Relaxed structures: F-43m LiZnN(110) on F-43m AlP(110)

4 cells of LiZnN(110) on 3 of AlP(110), with [1-10] along [1-1-2]; the film is strained by −2.6% and −2.6% in the plane and +1.7% along its normal. The learned potential PET-MAD placed the film on the substrate, for up to three pairs of terminations. DFT then relaxed up to 6 Å on each side of the interface, with the rest of the substrate held and the rest of the film rigid, and the same atoms of each slab alone.

The interface (30 Al, 52 Li, 52 N, 30 P and 52 Zn atoms), relaxed in r2SCAN+rVV10:
216
Lattice="3.8633 5.4636 0 -7.7267 5.4636 0 0 0 56" pbc="T T F"
P -0.005 1.223 7.485
P -3.868 6.686 7.485
P -0.005 6.686 7.485
Al -1.936 2.326 8.093
Al -5.799 7.79 8.093
Al -1.936 7.79 8.093
Al -0.001 0.003 9.507
Al -3.864 5.466 9.507
Al -0.001 5.466 9.507
P -5.797 4.099 9.602
P -1.934 4.099 9.602
P 1.93 4.099 9.602
P 0 1.342 11.501
Al -1.93 2.717 11.539
P -3.863 6.806 11.501
P 0 6.806 11.501
Al -5.794 8.181 11.539
Al -1.93 8.181 11.539
Al 0 0 13.447
P -5.795 4.098 13.447
P -1.932 4.098 13.447
P 1.932 4.098 13.447
Al -3.863 5.464 13.447
Al 0 5.464 13.447
P 0 1.366 15.379
Al -1.932 2.732 15.379
Al 1.932 2.732 15.379
P -3.863 6.83 15.379
P 0 6.83 15.379
Al -1.932 8.195 15.379
Al 0 0 17.31
P -5.795 4.098 17.31
P -1.932 4.098 17.31
P 1.932 4.098 17.31
Al -3.863 5.464 17.31
Al 0 5.464 17.31
P 0 1.366 19.242
Al -1.932 2.732 19.242
Al 1.932 2.732 19.242
P -3.863 6.83 19.242
P 0 6.83 19.242
Al -1.932 8.195 19.242
P -1.939 4.122 21.117
P 1.937 4.142 21.132
Al -7.697 5.448 21.132
Al -3.87 5.443 21.174
Al -0.017 5.497 21.226
P -1.927 9.523 21.253
P -0.033 1.504 22.937
Al -2.142 2.698 22.954
Al -5.712 8.185 22.982
P -3.842 6.786 23.135
P -0.032 6.663 23.25
Al -1.861 8.126 23.219
Al -7.569 5.666 24.843
P -2.202 3.945 24.956
P 2.228 3.95 24.977
P -5.823 4.117 25.201
Al -3.941 5.619 25.198
Li 1.361 6.451 25.347
Al -0.022 3.488 25.585
Zn -4.207 8.268 26.666
Li -2.108 7.044 26.84
N -2.292 8.976 26.805
N -3.955 6.317 26.916
Zn -0.149 1.279 27.036
Zn -2.322 2.981 27.131
Li -4.479 4.422 27.248
Li 1.781 4.415 27.23
N -0.281 3.67 27.394
N 1.577 6.443 27.36
Zn -0.166 5.63 27.491
Li -5.332 6.866 28.337
Li -3.21 9.922 28.361
N -3.279 3.688 28.846
Zn -3.223 5.778 28.792
N -5.096 9.082 28.788
N 0.558 0.941 28.922
N -1.293 6.389 28.905
Zn 0.722 2.963 28.984
Li -1.36 4.26 28.967
Li 0.694 7.164 28.988
Zn -1.314 8.388 28.951
Zn 2.547 5.656 29.054
Zn -4.176 8.397 30.428
Zn -6.121 5.686 30.534
Li -4.182 4.37 30.585
N -4.174 6.357 30.587
N -2.239 9.092 30.604
Li -0.327 1.614 30.667
Zn -2.27 2.981 30.696
N -0.337 3.655 30.662
Li 1.609 4.304 30.725
Zn -0.333 5.695 30.657
N 1.581 6.393 30.689
Li -2.286 7.035 30.662
N 0.64 0.91 32.368
Zn 0.631 2.965 32.368
N -3.224 3.642 32.368
N 2.571 3.642 32.368
Li -1.298 4.329 32.369
Zn -3.232 5.697 32.368
Zn 2.563 5.697 32.368
N -1.292 6.374 32.368
Li -5.161 7.061 32.369
Li 0.634 7.061 32.369
Zn -1.301 8.429 32.368
Li -3.229 9.792 32.369
Li -0.332 1.597 34.115
Zn -2.267 2.965 34.115
N -0.326 3.642 34.115
Li -4.195 4.329 34.115
Li 1.6 4.329 34.115
Zn -6.13 5.697 34.115
Zn -0.335 5.697 34.115
N -4.19 6.374 34.115
N 1.605 6.374 34.115
Li -2.264 7.061 34.115
Zn -4.198 8.429 34.115
N -2.258 9.105 34.115
N 0.64 0.91 35.862
Zn 0.631 2.965 35.862
N -3.224 3.642 35.862
N 2.571 3.642 35.862
Li -1.298 4.329 35.862
Zn -3.232 5.697 35.862
Zn 2.563 5.697 35.862
N -1.292 6.374 35.862
Li -5.161 7.061 35.862
Li 0.634 7.061 35.862
Zn -1.301 8.429 35.862
Li -3.229 9.792 35.862
Li -0.332 1.597 37.609
Zn -2.267 2.965 37.608
N -0.326 3.642 37.608
Li -4.195 4.329 37.609
Li 1.6 4.329 37.609
Zn -6.13 5.697 37.608
Zn -0.335 5.697 37.608
N -4.19 6.374 37.608
N 1.605 6.374 37.608
Li -2.264 7.061 37.609
Zn -4.198 8.429 37.608
N -2.258 9.105 37.608
N 0.64 0.91 39.355
Zn 0.631 2.965 39.355
N -3.224 3.642 39.355
N 2.571 3.642 39.355
Li -1.298 4.329 39.355
Zn -3.232 5.697 39.355
Zn 2.563 5.697 39.355
N -1.292 6.374 39.355
Li -5.161 7.061 39.355
Li 0.634 7.061 39.355
Zn -1.301 8.429 39.355
Li -3.229 9.792 39.355
Li -0.332 1.597 41.102
Zn -2.267 2.965 41.102
N -0.326 3.642 41.102
Li -4.195 4.329 41.102
Li 1.6 4.329 41.102
Zn -6.13 5.697 41.102
Zn -0.335 5.697 41.102
N -4.19 6.374 41.102
N 1.605 6.374 41.102
Li -2.264 7.061 41.102
Zn -4.198 8.429 41.102
N -2.258 9.105 41.102
N 0.64 0.91 42.848
Zn 0.631 2.965 42.849
N -3.224 3.642 42.848
N 2.571 3.642 42.848
Li -1.298 4.329 42.849
Zn -3.232 5.697 42.849
Zn 2.563 5.697 42.849
N -1.292 6.374 42.848
Li -5.161 7.061 42.849
Li 0.634 7.061 42.849
Zn -1.301 8.429 42.849
Li -3.229 9.792 42.849
Zn -2.246 2.951 44.542
Zn -6.109 5.683 44.542
Zn -0.314 5.683 44.542
Zn -4.178 8.415 44.542
Li -0.318 1.585 44.629
N -0.319 3.637 44.577
Li -4.181 4.317 44.629
Li 1.614 4.317 44.629
N -4.182 6.369 44.577
N 1.613 6.369 44.577
Li -2.25 7.049 44.629
N -2.25 9.1 44.577
Li -1.32 4.344 46.207
Li -5.184 7.076 46.207
Li 0.611 7.076 46.207
Li -3.252 9.808 46.207
N 0.64 0.909 46.322
N -3.224 3.641 46.322
N 2.571 3.641 46.322
N -1.292 6.373 46.322
Zn 0.624 2.969 46.449
Zn -3.24 5.701 46.449
Zn 2.555 5.701 46.449
Zn -1.308 8.433 46.449
Zn -2.137 2.873 47.828
Zn -6 5.605 47.828
Zn -0.206 5.605 47.828
Zn -4.069 8.337 47.828
N -0.353 3.66 48.063
N -4.216 6.392 48.063
N 1.579 6.392 48.063
N -2.285 9.123 48.063
Li -0.401 1.646 48.57
Li -4.264 4.378 48.57
Li 1.531 4.378 48.57
Li -2.332 7.11 48.57

The strained slab of F-43m LiZnN(110) alone (52 Li, 52 N and 52 Zn atoms), relaxed in r2SCAN+rVV10:
156
Lattice="3.8633 5.4636 0 -7.7267 5.4636 0 0 0 35.84" pbc="T T F"
Li -0.396 1.638 6.949
Li 1.531 4.373 6.941
Li -2.334 7.103 6.939
Li -4.26 4.367 6.952
N -0.355 3.657 7.448
N -4.218 6.388 7.449
N 1.577 6.388 7.448
N -2.287 9.12 7.448
Zn -2.138 2.868 7.696
Zn -6.002 5.6 7.695
Zn -0.208 5.601 7.697
Zn -4.071 8.333 7.698
Zn 0.625 2.965 9.072
Zn -3.239 5.697 9.072
Zn 2.555 5.696 9.072
Zn -1.309 8.427 9.072
N 0.634 0.908 9.198
N -3.229 3.64 9.198
N 2.567 3.64 9.201
N -1.297 6.371 9.201
Li -1.328 4.344 9.316
Li -5.192 7.076 9.316
Li 0.604 7.077 9.317
Li -3.259 9.809 9.317
Li -0.325 1.587 10.888
N -0.326 3.636 10.946
Li -4.189 4.318 10.888
Li 1.607 4.319 10.889
N -4.189 6.368 10.946
N 1.606 6.368 10.946
Li -2.257 7.05 10.889
N -2.257 9.1 10.946
Zn -2.251 2.949 10.993
Zn -6.114 5.681 10.993
Zn -0.32 5.68 10.993
Zn -4.183 8.412 10.993
N 0.632 0.909 12.682
Zn 0.624 2.965 12.682
N -3.231 3.641 12.682
N 2.564 3.641 12.682
Li -1.305 4.328 12.683
Zn -3.24 5.697 12.682
Zn 2.555 5.697 12.682
N -1.299 6.373 12.682
Li -5.168 7.06 12.683
Li 0.627 7.06 12.683
Zn -1.308 8.428 12.682
Li -3.237 9.792 12.683
Li -0.339 1.597 14.429
Zn -2.274 2.965 14.429
N -0.333 3.641 14.429
Li -4.203 4.328 14.429
Li 1.592 4.328 14.429
Zn -6.137 5.697 14.429
Zn -0.342 5.697 14.429
N -4.197 6.373 14.429
N 1.598 6.373 14.429
Li -2.271 7.06 14.429
Zn -4.205 8.428 14.429
N -2.265 9.105 14.429
N 0.632 0.909 16.175
Zn 0.624 2.965 16.176
N -3.231 3.641 16.175
N 2.564 3.641 16.175
Li -1.305 4.328 16.176
Zn -3.24 5.697 16.176
Zn 2.555 5.697 16.176
N -1.299 6.373 16.175
Li -5.168 7.06 16.176
Li 0.627 7.06 16.176
Zn -1.308 8.428 16.176
Li -3.237 9.792 16.176
Li -0.339 1.597 17.923
Zn -2.274 2.965 17.922
N -0.333 3.641 17.922
Li -4.203 4.328 17.923
Li 1.592 4.328 17.923
Zn -6.137 5.697 17.922
Zn -0.342 5.697 17.922
N -4.197 6.373 17.922
N 1.598 6.373 17.922
Li -2.271 7.06 17.923
Zn -4.205 8.428 17.922
N -2.265 9.105 17.922
N 0.632 0.909 19.669
Zn 0.624 2.965 19.669
N -3.231 3.641 19.669
N 2.564 3.641 19.669
Li -1.305 4.328 19.669
Zn -3.24 5.697 19.669
Zn 2.555 5.697 19.669
N -1.299 6.373 19.669
Li -5.168 7.06 19.669
Li 0.627 7.06 19.669
Zn -1.308 8.428 19.669
Li -3.237 9.792 19.669
Li -0.339 1.597 21.416
Zn -2.274 2.965 21.416
N -0.333 3.641 21.416
Li -4.203 4.328 21.416
Li 1.592 4.328 21.416
Zn -6.137 5.697 21.416
Zn -0.342 5.697 21.416
N -4.197 6.373 21.416
N 1.598 6.373 21.416
Li -2.271 7.06 21.416
Zn -4.205 8.428 21.416
N -2.265 9.105 21.416
N 0.632 0.909 23.162
Zn 0.624 2.965 23.163
N -3.231 3.641 23.162
N 2.564 3.641 23.162
Li -1.305 4.328 23.163
Zn -3.24 5.697 23.163
Zn 2.555 5.697 23.163
N -1.299 6.373 23.162
Li -5.168 7.06 23.163
Li 0.627 7.06 23.163
Zn -1.308 8.428 23.163
Li -3.237 9.792 23.163
Li -0.325 1.585 24.943
Zn -2.253 2.951 24.856
N -0.326 3.636 24.891
Li -4.189 4.317 24.943
Li 1.607 4.317 24.943
Zn -6.117 5.683 24.856
Zn -0.321 5.683 24.856
N -4.189 6.368 24.891
N 1.606 6.368 24.891
Li -2.257 7.049 24.943
Zn -4.185 8.414 24.856
N -2.257 9.1 24.891
Li -1.327 4.344 26.521
Li -5.191 7.075 26.521
Li 0.604 7.075 26.521
Li -3.259 9.807 26.521
N 0.633 0.909 26.636
N -3.231 3.641 26.636
N 2.564 3.641 26.636
N -1.299 6.372 26.636
Zn 0.617 2.969 26.762
Zn -3.247 5.7 26.762
Zn 2.548 5.7 26.762
Zn -1.315 8.432 26.762
Zn -2.144 2.873 28.142
Zn -6.008 5.604 28.142
Zn -0.213 5.604 28.142
Zn -4.076 8.336 28.142
N -0.36 3.659 28.377
N -4.224 6.391 28.377
N 1.571 6.391 28.377
N -2.292 9.123 28.377
Li -0.408 1.646 28.884
Li -4.271 4.378 28.884
Li 1.524 4.378 28.884
Li -2.34 7.109 28.884
